Relaxed structures from a DFT study of one Cu atom on free-standing monolayer 1H-MoTe2 with O in place of one Te of the upper face

They can include metastable forms and reference structures, such as a clean host or a free molecule. Learned potentials proposed many of the starting structures, and made any amorphous part.

A slab (CuMo21OTe41, net moment 1 μB), relaxed in r2SCAN+rVV10:
64
Lattice="15.928 3.0653 0 -10.6187 12.2614 0 0 0 18" pbc="T T F"
Te 0 0.049 6.725
Te -1.784 3.066 7.047
Te 1.779 3.06 7.048
Te 5.318 3.068 7.079
Te 8.864 3.072 7.097
Te 12.416 3.09 7.055
Te -3.551 6.131 7.095
Te -0.004 6.139 7.06
Te 3.537 6.118 7.103
Te 7.082 6.124 7.113
Te 10.613 6.134 7.08
Te -5.319 9.194 7.062
Te -1.766 9.201 7.09
Te 1.778 9.187 7.086
Te 5.307 9.156 7.082
Te 8.836 9.189 7.096
Te 3.575 12.237 7.083
Te 7.034 12.236 7.086
Te -7.107 12.281 7.052
Te -3.553 12.269 7.086
Te 0.002 12.264 7.06
Mo 5.303 13.579 8.712
Mo 1.599 0.957 8.762
Mo 14.333 4.028 8.761
Mo -0.003 4.077 8.833
Mo -7.089 10.239 8.838
Mo 1.774 13.306 8.837
Mo 5.275 1.037 8.87
Mo 3.535 4.052 8.876
Mo 7.082 4.073 8.895
Mo 10.657 4.104 8.877
Mo -1.763 7.143 8.875
Mo 1.749 7.141 8.883
Mo 5.302 7.138 8.907
Mo 12.386 7.13 8.873
Mo -5.328 7.167 8.885
Mo 8.866 7.152 8.899
Mo -3.558 10.218 8.871
Mo 0.016 10.236 8.877
Mo 3.567 10.158 8.881
Mo 7.042 10.159 8.886
Mo -1.761 13.279 8.875
O 0 0.096 9.825
Te -1.721 2.976 10.617
Te 1.713 2.968 10.618
Te 12.529 3.089 10.61
Te -7.211 12.283 10.611
Te 3.553 12.328 10.635
Te 7.053 12.334 10.634
Te 5.298 3.051 10.686
Te 8.886 3.06 10.671
Te -3.54 6.121 10.664
Te -0.01 6.094 10.668
Te 3.512 6.094 10.677
Te 7.088 6.117 10.69
Te 10.64 6.125 10.692
Te -5.337 9.222 10.664
Te -1.77 9.202 10.659
Te 1.769 9.193 10.679
Te 5.301 9.168 10.714
Te 8.842 9.205 10.692
Te -3.562 12.267 10.66
Te 0.023 12.285 10.663
Cu 5.299 14.076 11.275

A slab (CuMo21OTe41, net moment 1 μB), relaxed in r2SCAN+rVV10:
64
Lattice="15.928 3.0653 0 -10.6187 12.2614 0 0 0 18" pbc="T T F"
Te 0 0.073 6.862
Te 1.783 3.079 7.142
Te -7.095 12.283 7.148
Te -1.789 3.062 7.166
Te 5.318 3.068 7.182
Te 8.87 3.068 7.215
Te 12.426 3.074 7.223
Te -3.547 6.131 7.199
Te -0.008 6.136 7.164
Te 3.532 6.122 7.196
Te 7.084 6.123 7.211
Te 10.615 6.131 7.189
Te -5.317 9.197 7.166
Te -1.762 9.205 7.206
Te 1.767 9.181 7.19
Te 5.31 9.154 7.181
Te 8.85 9.186 7.179
Te 7.018 12.24 7.2
Te -3.535 12.27 7.203
Te 0.033 12.272 7.212
Te 3.588 12.245 7.254
Mo 1.635 0.992 8.863
Mo -0.003 4.078 8.942
Mo 14.338 4.054 8.908
Mo -7.096 10.235 8.934
Mo 5.33 13.611 8.873
Mo 5.28 1.036 8.973
Mo 3.535 4.065 8.975
Mo 7.077 4.072 8.997
Mo 10.643 4.115 8.997
Mo -1.763 7.141 8.983
Mo 1.745 7.135 8.987
Mo 5.296 7.13 8.999
Mo 12.382 7.135 8.984
Mo -5.328 7.163 8.982
Mo 8.868 7.162 8.996
Mo 3.548 10.117 8.994
Mo 7.069 10.14 8.983
Mo -3.558 10.216 8.983
Mo 0.02 10.229 9.002
Mo -1.75 13.278 9.004
Mo 1.779 13.293 9.017
O 0.068 0.143 9.919
Te -1.725 3.013 10.744
Te 1.728 2.985 10.726
Te -7.2 12.279 10.711
Te 7.002 12.331 10.68
Te 5.293 3.052 10.786
Te 8.863 3.067 10.789
Te 12.426 3.099 10.819
Te -3.545 6.13 10.771
Te -0.01 6.093 10.776
Te 3.515 6.097 10.78
Te 7.085 6.121 10.784
Te 10.624 6.15 10.8
Te -5.356 9.22 10.764
Te -1.778 9.195 10.774
Te 1.761 9.165 10.804
Te 5.32 9.152 10.806
Te 8.849 9.207 10.798
Te 3.592 12.241 10.793
Te -3.567 12.264 10.773
Te 0.015 12.263 10.812
Cu 4.163 14.621 11.138

A slab (CuMo21OTe41, net moment 1 μB), relaxed in r2SCAN+rVV10:
64
Lattice="15.928 3.0653 0 -10.6187 12.2614 0 0 0 18" pbc="T T F"
Te 0.009 0.008 6.459
Te -1.773 3.035 6.789
Te 1.787 3.047 6.769
Te 5.326 3.076 6.808
Te 8.854 3.066 6.831
Te -3.549 6.107 6.82
Te 0.006 6.136 6.794
Te 3.535 6.13 6.825
Te 7.08 6.128 6.836
Te 10.604 6.123 6.829
Te -5.304 9.192 6.793
Te -1.767 9.186 6.828
Te 1.771 9.202 6.825
Te 5.296 9.194 6.829
Te 8.829 9.209 6.827
Te -7.09 12.28 6.763
Te -3.549 12.267 6.823
Te 7.046 12.279 6.789
Te 12.416 3.067 6.879
Te -0.002 12.266 6.878
Te 3.549 12.288 6.876
Mo 1.61 0.927 8.477
Mo 14.414 4.012 8.517
Mo 5.365 13.544 8.517
Mo 5.273 1.035 8.591
Mo 0.011 4.07 8.558
Mo 3.542 4.06 8.594
Mo 7.089 4.078 8.632
Mo 10.588 4.105 8.638
Mo -1.774 7.122 8.604
Mo 5.307 7.145 8.624
Mo 12.393 7.116 8.61
Mo -5.318 7.159 8.608
Mo 1.761 7.156 8.618
Mo 8.844 7.17 8.625
Mo -7.091 10.233 8.558
Mo -3.553 10.214 8.61
Mo 0.008 10.173 8.637
Mo 3.535 10.184 8.633
Mo 7.05 10.252 8.613
Mo -1.817 13.313 8.639
Mo 1.76 13.28 8.668
O 0.056 0.035 9.464
Te 1.731 2.952 10.334
Te -7.201 12.28 10.338
Te -1.691 2.992 10.359
Te 5.291 3.055 10.406
Te 8.848 3.074 10.449
Te 12.516 3.207 10.388
Te -3.545 6.104 10.397
Te 0 6.085 10.391
Te 3.524 6.096 10.401
Te 7.078 6.133 10.42
Te 10.614 6.152 10.423
Te -5.345 9.213 10.389
Te -1.797 9.154 10.405
Te 1.775 9.18 10.44
Te 5.317 9.187 10.42
Te 8.829 9.234 10.408
Te -0.113 12.201 10.45
Te -3.61 12.261 10.405
Te 3.719 12.3 10.387
Te 7.048 12.374 10.36
Cu 1.79 13.299 11.541

A slab (CuMo21OTe41, net moment 1 μB), relaxed in r2SCAN+rVV10:
64
Lattice="15.928 3.0653 0 -10.6187 12.2614 0 0 0 18" pbc="T T F"
Te 5.289 15.318 6.765
Te 1.766 3.037 7.038
Te -7.101 12.271 7.04
Te -1.797 3.031 7.058
Te 5.307 3.06 7.068
Te 8.847 3.059 7.087
Te 12.395 3.071 7.087
Te -3.553 6.122 7.081
Te -0.013 6.124 7.056
Te 3.524 6.112 7.081
Te 7.067 6.12 7.087
Te 10.596 6.141 7.067
Te -5.323 9.191 7.06
Te -1.778 9.195 7.09
Te 1.76 9.193 7.082
Te 5.299 9.172 7.065
Te 8.826 9.202 7.082
Te -3.55 12.26 7.088
Te 0.001 12.266 7.092
Te 3.541 12.267 7.084
Te 7.028 12.261 7.06
Mo 1.609 0.928 8.751
Mo 14.323 3.994 8.779
Mo -0.01 4.059 8.829
Mo -7.112 10.223 8.831
Mo 5.299 13.477 8.778
Mo 5.275 1.028 8.862
Mo 3.525 4.046 8.86
Mo 7.069 4.073 8.88
Mo 10.617 4.113 8.855
Mo -1.774 7.134 8.87
Mo 1.749 7.135 8.868
Mo 5.292 7.14 8.877
Mo 12.37 7.13 8.866
Mo -5.328 7.158 8.872
Mo 8.835 7.158 8.877
Mo -3.569 10.211 8.874
Mo -0.004 10.225 8.885
Mo 3.555 10.203 8.852
Mo 7.039 10.221 8.867
Mo -1.773 13.277 8.887
Mo 1.778 13.29 8.891
O 0.041 0.029 9.789
Te 1.711 2.947 10.606
Te -1.736 2.971 10.615
Te -7.206 12.27 10.608
Te 7.003 12.346 10.616
Te 5.287 3.049 10.673
Te 8.862 3.069 10.67
Te 12.466 3.08 10.704
Te -3.549 6.113 10.661
Te -0.01 6.085 10.655
Te 3.512 6.092 10.659
Te 7.066 6.123 10.672
Te 10.608 6.136 10.676
Te -5.358 9.209 10.659
Te -1.786 9.186 10.665
Te 1.776 9.192 10.662
Te 5.294 9.186 10.675
Te 8.821 9.216 10.666
Te -3.576 12.26 10.665
Te 0 12.265 10.685
Te 3.58 12.316 10.704
Cu 4.252 14.709 11.235

A slab (CuMo21OTe41, net moment 1 μB), relaxed in r2SCAN+rVV10:
64
Lattice="15.928 3.0653 0 -10.6187 12.2614 0 0 0 18" pbc="T T F"
Cu 5.302 13.248 6.575
Te -0.001 0.26 7.281
Te 12.398 3.102 7.733
Te -7.086 12.301 7.734
Te -1.814 3.112 7.759
Te 1.807 3.107 7.765
Te 5.329 3.077 7.807
Te 8.862 3.063 7.828
Te -3.554 6.144 7.824
Te -0.014 6.137 7.783
Te 3.534 6.12 7.83
Te 7.09 6.111 7.849
Te 10.613 6.134 7.801
Te 1.746 9.146 7.792
Te 5.309 9.118 7.773
Te 8.867 9.149 7.803
Te -5.288 9.196 7.777
Te -1.767 9.198 7.826
Te 3.46 12.154 7.763
Te 7.144 12.159 7.769
Te -3.549 12.265 7.818
Te -0.031 12.258 7.777
Mo 5.299 13.632 9.35
Mo 1.604 0.961 9.426
Mo 14.322 4.032 9.424
Mo -0.008 4.076 9.548
Mo -7.076 10.263 9.521
Mo 1.759 13.325 9.52
Mo 5.271 1.039 9.584
Mo 3.554 4.065 9.605
Mo 7.088 4.063 9.629
Mo 10.67 4.102 9.588
Mo -1.764 7.139 9.609
Mo 1.736 7.13 9.612
Mo 5.301 7.138 9.624
Mo 8.879 7.14 9.628
Mo 12.368 7.144 9.6
Mo -5.339 7.173 9.605
Mo 3.556 10.094 9.578
Mo 7.054 10.1 9.584
Mo -3.559 10.216 9.605
Mo 0.028 10.232 9.599
Mo -1.76 13.272 9.608
O -0.003 0.076 10.342
Te 3.662 12.349 11.198
Te 6.943 12.36 11.198
Te 1.716 2.95 11.318
Te -1.728 2.958 11.318
Te 12.556 3.085 11.305
Te -7.237 12.286 11.304
Te 5.302 3.043 11.417
Te 8.905 3.059 11.398
Te -3.552 6.13 11.394
Te -0.015 6.078 11.399
Te 3.515 6.099 11.407
Te 7.087 6.115 11.415
Te 10.646 6.111 11.422
Te -5.374 9.234 11.381
Te -1.764 9.205 11.387
Te 1.774 9.186 11.407
Te 5.302 9.175 11.425
Te 8.837 9.202 11.416
Te -3.571 12.269 11.389
Te 0.058 12.29 11.379

A slab (CuMo21OTe41, net moment 1 μB), relaxed in r2SCAN+rVV10:
64
Lattice="15.928 3.0653 0 -10.6187 12.2614 0 0 0 18" pbc="T T F"
Cu -8.711 11.161 6.357
Te 15.89 3.086 7.551
Te -1.793 3.038 8.007
Te 1.774 3.048 7.971
Te 5.336 3.079 8.02
Te 8.863 3.075 8.05
Te 12.405 3.104 8.012
Te -3.546 6.12 8.034
Te -0.003 6.132 7.998
Te 3.536 6.112 8.035
Te 10.604 6.136 8.033
Te -5.302 9.188 7.987
Te -1.77 9.198 8.029
Te 1.775 9.198 8.024
Te 5.303 9.165 8.016
Te 8.842 9.185 8.036
Te 7.047 12.237 7.964
Te -7.072 12.296 7.963
Te -3.527 12.273 8.029
Te 0.001 12.27 8.004
Te 3.55 12.265 7.968
Te 7.081 6.129 8.055
Mo 1.577 0.912 9.646
Mo 5.301 13.501 9.646
Mo 14.335 3.99 9.732
Mo -7.097 10.226 9.742
Mo 5.31 1.049 9.817
Mo 3.537 4.039 9.805
Mo 0.001 4.066 9.768
Mo 7.083 4.084 9.846
Mo 10.643 4.11 9.831
Mo -1.762 7.139 9.815
Mo 1.758 7.141 9.815
Mo 5.295 7.144 9.838
Mo 12.376 7.13 9.822
Mo -5.322 7.168 9.817
Mo 8.852 7.158 9.846
Mo -3.561 10.221 9.81
Mo 0.008 10.237 9.813
Mo 3.569 10.234 9.798
Mo 7.049 10.206 9.819
Mo -1.75 13.282 9.829
Mo 1.793 13.297 9.771
O 15.923 3.066 10.6
Te 1.711 2.922 11.529
Te -7.214 12.275 11.515
Te 3.631 12.371 11.529
Te 6.993 12.374 11.514
Te -1.723 2.964 11.564
Te 5.297 3.054 11.633
Te 8.882 3.064 11.63
Te 12.514 3.079 11.57
Te -3.54 6.123 11.608
Te -0.001 6.088 11.6
Te 3.511 6.088 11.61
Te 7.073 6.133 11.639
Te 10.63 6.133 11.643
Te -5.36 9.227 11.592
Te -1.772 9.2 11.598
Te 1.787 9.212 11.596
Te 5.296 9.205 11.626
Te 8.83 9.228 11.624
Te -3.553 12.265 11.611
Te 0.047 12.282 11.606

A slab (CuMo21OTe41, net moment 1 μB), relaxed in r2SCAN+rVV10:
64
Lattice="15.928 3.0653 0 -10.6187 12.2614 0 0 0 18" pbc="T T F"
Cu -0.015 2.198 6.356
Te 5.295 15.279 7.549
Te -1.82 3.049 7.962
Te 1.792 3.045 7.962
Te 5.323 3.071 8.017
Te 8.85 3.067 8.037
Te 12.385 3.072 7.97
Te -3.571 6.132 8.028
Te -0.012 6.137 7.987
Te 3.537 6.125 8.038
Te 10.577 6.142 8.02
Te -5.332 9.189 8.004
Te -1.786 9.191 8.031
Te 1.766 9.192 8.035
Te 5.296 9.176 8.034
Te -7.103 12.264 7.968
Te -3.559 12.261 8.025
Te -0.016 12.253 7.999
Te 3.558 12.25 8.007
Te 7.022 12.251 8.011
Te 7.063 6.129 8.057
Te 8.818 9.199 8.05
Mo 1.569 0.902 9.643
Mo 14.333 3.97 9.644
Mo -0.014 4.063 9.741
Mo 5.291 13.48 9.731
Mo 5.265 1.034 9.799
Mo 3.548 4.061 9.82
Mo 7.077 4.075 9.84
Mo 10.646 4.105 9.806
Mo -1.777 7.127 9.81
Mo 1.746 7.129 9.818
Mo 5.288 7.148 9.848
Mo 12.349 7.135 9.816
Mo -5.333 7.166 9.829
Mo 8.834 7.153 9.847
Mo -7.118 10.226 9.771
Mo -3.576 10.211 9.814
Mo -0.007 10.226 9.816
Mo 3.549 10.214 9.823
Mo 7.031 10.224 9.831
Mo -1.77 13.273 9.817
Mo 1.772 13.291 9.768
O 5.295 15.317 10.598
Te -1.73 2.936 11.513
Te 1.698 2.929 11.514
Te 12.527 3.082 11.529
Te -7.237 12.281 11.528
Te 5.292 3.045 11.628
Te 8.885 3.058 11.611
Te -3.552 6.112 11.611
Te -0.018 6.066 11.592
Te 3.505 6.094 11.625
Te 7.064 6.121 11.641
Te 10.62 6.121 11.633
Te -5.366 9.222 11.606
Te -1.787 9.187 11.599
Te 1.761 9.195 11.61
Te 5.286 9.201 11.644
Te 8.819 9.222 11.629
Te -3.578 12.264 11.598
Te 0.022 12.278 11.602
Te 3.589 12.348 11.564
Te 6.989 12.36 11.57

A slab (CuMo21OTe41, net moment 1 μB), relaxed in r2SCAN+rVV10:
64
Lattice="15.928 3.0653 0 -10.6187 12.2614 0 0 0 18" pbc="T T F"
Cu 3.396 14.225 6.357
Te 0.035 0.023 7.547
Te 1.795 3.033 8.01
Te -1.773 3.056 7.968
Te 5.321 3.076 8.033
Te 8.842 3.078 8.037
Te 12.381 3.107 7.963
Te -3.541 6.126 8.026
Te 0.006 6.127 8.003
Te 3.541 6.115 8.049
Te 10.594 6.152 8.017
Te -5.306 9.198 7.999
Te -1.769 9.195 8.029
Te 1.773 9.18 8.028
Te 5.308 9.167 8.02
Te 8.835 9.209 8.036
Te 3.565 12.237 7.961
Te -7.091 12.295 8.005
Te -3.546 12.272 8.034
Te -0.012 12.26 7.986
Te 7.063 12.267 7.97
Te 7.076 6.131 8.057
Mo 14.35 3.986 9.643
Mo 5.31 13.505 9.643
Mo 1.596 0.918 9.729
Mo 1.785 13.295 9.74
Mo 5.295 1.044 9.822
Mo 0 4.061 9.77
Mo 3.547 4.056 9.83
Mo 7.081 4.083 9.848
Mo 10.622 4.12 9.82
Mo -1.757 7.137 9.813
Mo 1.758 7.137 9.829
Mo 12.388 7.119 9.799
Mo -5.313 7.168 9.817
Mo 5.304 7.151 9.846
Mo 8.848 7.17 9.84
Mo -7.099 10.228 9.767
Mo -3.555 10.218 9.816
Mo 0.013 10.236 9.81
Mo 3.562 10.205 9.816
Mo 7.039 10.245 9.805
Mo -1.751 13.287 9.818
O 0.003 0.004 10.596
Te -1.719 2.931 11.528
Te 12.529 3.084 11.513
Te 3.619 12.373 11.513
Te 6.983 12.385 11.528
Te 1.718 2.95 11.568
Te 5.304 3.055 11.643
Te 8.885 3.065 11.625
Te -3.534 6.108 11.598
Te -0.006 6.08 11.605
Te 3.52 6.104 11.63
Te 7.083 6.136 11.641
Te 10.633 6.138 11.627
Te -5.347 9.219 11.601
Te -1.766 9.197 11.599
Te 1.779 9.207 11.61
Te 5.305 9.214 11.633
Te 8.825 9.243 11.611
Te -7.192 12.272 11.563
Te -3.547 12.266 11.608
Te 0.052 12.29 11.591

A slab (CuMo21OTe41, net moment 1 μB), relaxed in r2SCAN+rVV10:
64
Lattice="15.928 3.0653 0 -10.6187 12.2614 0 0 0 18" pbc="T T F"
Te 12.233 3.013 7.068
Te 8.778 3.051 7.198
Te 15.833 3.146 7.193
Te -1.797 3.182 7.175
Te 7.026 6.137 7.242
Te 10.579 6.144 7.222
Te -3.545 6.164 7.24
Te -5.291 9.188 7.225
Te 8.826 9.214 7.222
Te -7.03 12.231 7.175
Te -3.534 12.241 7.239
Te 5.269 3.057 7.259
Te 0.015 6.095 7.322
Te 3.508 6.109 7.283
Te -1.743 9.175 7.257
Te 1.793 9.193 7.292
Te 5.287 9.212 7.273
Te 0.014 12.239 7.255
Te 3.622 12.328 7.285
Te 7.07 12.287 7.258
Te 1.736 2.966 7.379
Mo 13.838 4.182 8.836
Mo 7.059 4.079 9.03
Mo 10.563 4.051 8.976
Mo -5.329 7.154 9.03
Mo 8.806 7.17 9.015
Mo 12.358 7.18 9.008
Mo -7.038 10.229 9.025
Mo -3.524 10.198 9.038
Mo 7.085 10.226 9.044
Mo -5.318 13.25 9.036
Mo -1.778 13.292 9.021
Mo 1.78 13.341 9.014
Mo 1.872 0.781 9.063
Mo 3.541 4.074 9.087
Mo -1.773 7.148 9.071
Mo 1.774 7.145 9.1
Mo 5.277 7.156 9.063
Mo 0.008 10.206 9.064
Mo 3.55 10.266 9.074
Mo 5.417 13.433 9.064
Mo -0.063 4.074 9.152
O -10.131 12.011 10.183
Cu -0.159 1.523 10.324
Te 5.329 3.036 10.843
Te 8.836 3.064 10.82
Te 12.35 3.087 10.803
Te -3.577 6.136 10.835
Te 7.064 6.129 10.829
Te 10.568 6.111 10.772
Te -5.298 9.184 10.831
Te 8.838 9.194 10.834
Te -3.52 12.251 10.823
Te 0.019 12.288 10.813
Te 7.114 12.287 10.845
Te 3.612 12.397 10.822
Te 1.835 2.976 10.912
Te -1.934 3.106 10.932
Te -0.012 6.139 10.905
Te 3.541 6.122 10.889
Te -1.765 9.199 10.86
Te 1.787 9.228 10.873
Te 5.312 9.221 10.851
Te -6.998 12.185 10.904

A slab (CuMo21OTe41, net moment 1 μB), relaxed in r2SCAN+rVV10:
64
Lattice="15.928 3.0653 0 -10.6187 12.2614 0 0 0 18" pbc="T T F"
Te 5.313 15.114 6.909
Te -2.048 3.139 7.235
Te 2.049 3.137 7.234
Te 12.318 3.021 7.322
Te -0.002 6.288 7.27
Te -7.007 12.212 7.325
Te 5.389 3.075 7.45
Te -3.569 6.178 7.43
Te 3.564 6.184 7.443
Te -5.302 9.182 7.428
Te -1.789 9.236 7.449
Te 1.777 9.232 7.445
Te 3.53 12.217 7.398
Te 7.086 12.205 7.409
Te -0.028 12.258 7.424
Te 8.858 3.071 7.485
Te 7.07 6.132 7.505
Te 10.538 6.134 7.453
Te 5.318 9.182 7.458
Te 8.843 9.184 7.493
Te -3.541 12.273 7.468
Cu 0 2.097 7.851
Mo 1.7 0.744 9.015
Mo 14.23 3.806 9.014
Mo 0 4.317 9.046
Mo 5.305 13.426 9.066
Mo 5.258 1.027 9.225
Mo 3.608 4.113 9.207
Mo 10.683 4.088 9.235
Mo -1.748 7.156 9.201
Mo 1.737 7.163 9.207
Mo 12.313 7.182 9.205
Mo -7.078 10.228 9.19
Mo -3.573 10.223 9.249
Mo 0 10.242 9.239
Mo 3.565 10.22 9.238
Mo 1.763 13.297 9.183
Mo 7.098 4.083 9.292
Mo 8.837 7.145 9.296
Mo -5.307 7.175 9.26
Mo 5.294 7.17 9.282
Mo 7.055 10.214 9.258
Mo -1.758 13.282 9.261
O 5.311 15.239 9.944
Te -1.679 2.936 10.754
Te 1.675 2.932 10.756
Te 12.529 3.06 10.994
Te -3.51 6.125 11.022
Te -0.006 6.126 11.02
Te 3.489 6.115 11.032
Te -5.352 9.222 11.044
Te -1.776 9.195 11.016
Te 1.775 9.207 11.021
Te -7.207 12.261 10.989
Te -3.578 12.277 11.032
Te 0.039 12.278 11.035
Te 3.613 12.362 10.953
Te 6.994 12.369 10.958
Te 5.28 3.054 11.053
Te 8.911 3.068 11.054
Te 7.063 6.13 11.091
Te 10.656 6.124 11.059
Te 5.298 9.216 11.076
Te 8.841 9.227 11.064

A slab (CuMo21OTe41, net moment 1 μB), relaxed in r2SCAN+rVV10:
64
Lattice="15.928 3.0653 0 -10.6187 12.2614 0 0 0 18" pbc="T T F"
Te 5.119 15.145 6.786
Te 12.194 2.962 7.041
Te 1.884 3.26 7.108
Te 3.467 12.163 7.14
Te -1.646 2.954 7.221
Te 10.655 6.129 7.243
Te 0.022 6.255 7.153
Te -0.066 12.191 7.209
Te 5.357 3.031 7.297
Te 8.813 3.049 7.29
Te -3.503 6.112 7.277
Te 3.605 6.18 7.293
Te 7.113 6.151 7.309
Te -5.307 9.224 7.322
Te -1.801 9.193 7.319
Te 1.794 9.194 7.261
Te 5.371 9.233 7.275
Te 8.879 9.237 7.337
Te -3.613 12.249 7.354
Te 7.118 12.356 7.377
Te -7.346 12.445 7.782
Mo 0.426 1.652 8.715
Mo 14.001 3.716 8.816
Mo 5.07 13.338 8.929
Mo -3.465 4.024 9.015
Mo 10.673 4.06 9.015
Mo 0.157 4.311 8.959
Mo 3.568 10.232 9.049
Mo 1.732 13.243 8.96
Mo 3.671 4.112 9.068
Mo 7.083 4.101 9.102
Mo -1.713 7.105 9.069
Mo 8.919 7.143 9.083
Mo -5.234 7.164 9.11
Mo 1.762 7.167 9.055
Mo 5.347 7.219 9.093
Mo -3.557 10.195 9.147
Mo 0.027 10.208 9.059
Mo 7.07 10.262 9.112
Mo -1.737 13.239 9.065
Mo 5.388 1.107 9.225
Mo -6.928 10.164 9.252
O 5.073 15.226 9.833
Cu -8.918 11.794 9.857
Te -1.546 2.824 10.586
Te 1.848 2.878 10.676
Te 12.412 2.976 10.827
Te 8.902 3.058 10.833
Te 10.725 6.089 10.834
Te 0.036 12.239 10.844
Te 3.488 12.302 10.83
Te -3.455 6.031 10.854
Te 0.055 6.133 10.91
Te 3.558 6.154 10.853
Te 7.128 6.165 10.879
Te -1.721 9.158 10.867
Te 1.805 9.203 10.853
Te 5.315 9.241 10.901
Te 8.883 9.212 10.872
Te -3.439 12.257 10.939
Te 6.956 12.373 10.864
Te 5.357 3.143 10.967
Te -5.207 9.111 11.02
Te -6.804 12.206 11.214

A slab (CuMo21OTe41, net moment 1 μB), relaxed in r2SCAN+rVV10:
64
Lattice="15.928 3.0653 0 -10.6187 12.2614 0 0 0 18" pbc="T T F"
Te 5.129 15.267 6.942
Te -6.687 12.151 6.963
Te 12.208 2.959 7.196
Te -5.156 9.065 7.186
Te 5.358 3.137 7.273
Te 0.055 6.202 7.294
Te 5.337 9.219 7.342
Te -3.418 12.232 7.287
Te -0.001 12.197 7.327
Te 3.46 12.201 7.275
Te 7.015 12.305 7.324
Te 1.86 3.084 7.385
Te 8.838 3.058 7.383
Te -3.456 6.054 7.37
Te 10.673 6.119 7.369
Te 3.572 6.171 7.39
Te 7.11 6.165 7.385
Te -1.709 9.155 7.366
Te 1.817 9.19 7.377
Te 8.888 9.2 7.375
Te -1.631 2.948 7.458
Cu -8.768 11.787 8.297
Mo 5.417 1.089 8.996
Mo 13.945 3.724 9.041
Mo -6.856 10.106 8.951
Mo 0.363 1.629 9.091
Mo 10.663 4.061 9.146
Mo -5.225 7.154 9.133
Mo -3.542 10.176 9.089
Mo 7.079 10.252 9.13
Mo -1.72 13.234 9.145
Mo 1.751 13.253 9.118
Mo 5.047 13.401 9.051
Mo -3.485 4.026 9.175
Mo 3.663 4.105 9.151
Mo 7.07 4.096 9.152
Mo 0.136 4.323 9.172
Mo -1.705 7.106 9.166
Mo 8.911 7.143 9.168
Mo 1.767 7.17 9.182
Mo 5.337 7.22 9.172
Mo 0.046 10.209 9.162
Mo 3.584 10.251 9.158
O 4.928 15.213 10.03
Te -7.343 12.39 10.381
Te -1.607 2.865 10.832
Te 7.05 12.451 10.757
Te 5.339 3.009 10.939
Te 8.855 3.046 10.924
Te 1.813 3.078 10.943
Te -5.29 9.204 10.928
Te -1.772 9.194 10.916
Te 8.88 9.243 10.918
Te -3.583 12.242 10.872
Te 12.353 2.976 11.021
Te -3.49 6.084 10.951
Te 3.582 6.146 10.954
Te 7.107 6.147 10.95
Te 10.675 6.1 10.965
Te 1.822 9.218 10.966
Te 5.363 9.262 10.969
Te 0.009 12.233 10.964
Te 3.535 12.305 10.973
Te 0.032 6.205 11.058

A slab (CuMo21OTe41, net moment 1 μB), relaxed in r2SCAN+rVV10:
64
Lattice="15.928 3.0653 0 -10.6187 12.2614 0 0 0 18" pbc="T T F"
Te 5.257 15.299 6.862
Te -1.771 3.05 7.146
Te 12.379 3.08 7.142
Te 1.827 3.033 7.197
Te 5.352 3.097 7.18
Te 8.868 3.073 7.194
Te -3.54 6.14 7.201
Te 0.011 6.133 7.165
Te 3.555 6.145 7.178
Te 7.091 6.149 7.21
Te 10.62 6.147 7.18
Te -5.326 9.229 7.21
Te -1.773 9.209 7.204
Te 1.782 9.199 7.198
Te 5.318 9.203 7.187
Te 8.844 9.223 7.213
Te -3.517 12.277 7.189
Te 0.008 12.262 7.163
Te 3.561 12.257 7.165
Te 7.062 12.299 7.222
Te -7.081 12.321 7.252
Mo 1.486 0.887 8.872
Mo 14.262 3.995 8.862
Mo 0.002 4.073 8.933
Mo 1.788 13.295 8.941
Mo 5.259 13.464 8.908
Mo 5.398 1.089 8.993
Mo 3.618 4.126 8.982
Mo 7.112 4.097 8.997
Mo 10.649 4.105 8.974
Mo -1.75 7.148 8.981
Mo 1.778 7.14 8.981
Mo 12.399 7.131 8.971
Mo -5.307 7.182 9.002
Mo 5.299 7.173 8.994
Mo 8.871 7.168 8.995
Mo -7.084 10.23 9.016
Mo -3.55 10.239 9.001
Mo 0.014 10.24 8.982
Mo 3.566 10.231 8.983
Mo 7.05 10.235 8.995
Mo -1.733 13.281 8.986
O 15.782 3.065 9.917
Te -1.717 2.962 10.71
Te 1.756 2.973 10.681
Te 12.488 3.08 10.724
Te 3.571 12.337 10.743
Te 5.35 3.107 10.805
Te 8.898 3.072 10.778
Te -3.52 6.116 10.771
Te 0.011 6.088 10.763
Te 3.538 6.134 10.797
Te 10.646 6.134 10.784
Te 7.092 6.15 10.782
Te -5.309 9.218 10.81
Te -1.756 9.199 10.772
Te 1.781 9.201 10.769
Te 5.299 9.201 10.799
Te 8.848 9.217 10.787
Te -7.081 12.326 10.793
Te -3.5 12.28 10.802
Te 0.046 12.282 10.774
Te 7.043 12.285 10.821
Cu -9.428 11.625 11.138
